Relaxed point defects in YAl7N8 (Cm)

Each is one defect in a periodic cell, named by the atoms that it adds and removes. Nearby atoms may have rearranged, and its site needn't be the most stable one. Unless it was free, the lattice is the bulk crystal's, which may come from another functional.

One interstitial N atom (Al28N33Y4, charge -1), loosely relaxed in r2SCAN:
65
Lattice="-5.0449 6.377 5.5561 5.0449 6.377 -5.5561 -5.1383 6.377 -5.5595" pbc="T T T"
Al -0.06 11.088 -8.24
N -0.792 9.528 -7.498
Al -2.674 9.553 -7.371
N -0.603 12.73 -7.377
Al -2.51 12.751 -7.383
Al -2.664 15.944 -7.374
Y -5.073 12.754 -5.567
N -2.989 6.374 -5.525
Y 0.124 9.353 -5.545
N -3.264 9.596 -5.525
N 2.323 9.628 -5.533
N -2.891 12.728 -5.52
Al -0.061 12.706 -5.484
Al -5.123 15.902 -5.466
N -3.157 15.908 -5.487
Al -0.541 6.452 -5.405
N 1.174 7.03 -5.229
Al -2.508 11.117 -4.584
N -0.624 11.18 -4.551
Al -2.514 14.315 -4.557
Al -2.763 8.029 -4.503
Al 2.572 8.02 -4.51
N -5.744 11.079 -4.459
N -5.749 14.449 -4.464
N -0.974 7.955 -4.356
N -5.706 8.128 -4.436
N -5.653 17.342 -4.436
Al -0.026 4.819 -2.772
Al -0.039 7.912 -2.768
Al -0.003 11.136 -2.799
N -3.202 4.741 -2.674
N 1.915 4.802 -2.743
Al -5.141 8.005 -2.691
N 1.915 7.962 -2.657
Al -5.121 11.139 -2.729
N -3.172 11.113 -2.741
Al -5.126 14.334 -2.716
N -3.172 14.349 -2.723
N -3.257 8.001 -2.632
N -0.65 12.727 -2.117
N -0.74 6.355 -1.994
N -5.843 9.582 -1.972
N -0.528 3.17 -1.862
Al -7.645 12.737 -1.854
Al -2.514 12.722 -1.929
Al -2.434 3.183 -1.829
Al -2.618 6.374 -1.825
Al -2.459 9.553 -1.807
N -0.538 9.556 -1.79
N -5.748 12.727 -1.834
Y -5.052 9.617 0.014
N -2.587 12.635 -0.034
Y -0.118 12.747 -0.018
Al -0.1 3.219 0.078
N -3.099 6.38 0.069
N -2.858 9.548 0.052
Al -2.467 4.8 1.014
N -5.689 7.837 1.028
Al -2.478 7.967 1.011
Al -7.7 11.14 1.041
Al -2.38 11.068 1.042
N -5.849 11.26 1.108
N -3.147 4.779 2.822
Al -5.035 7.936 2.763
N -3.136 7.951 2.82
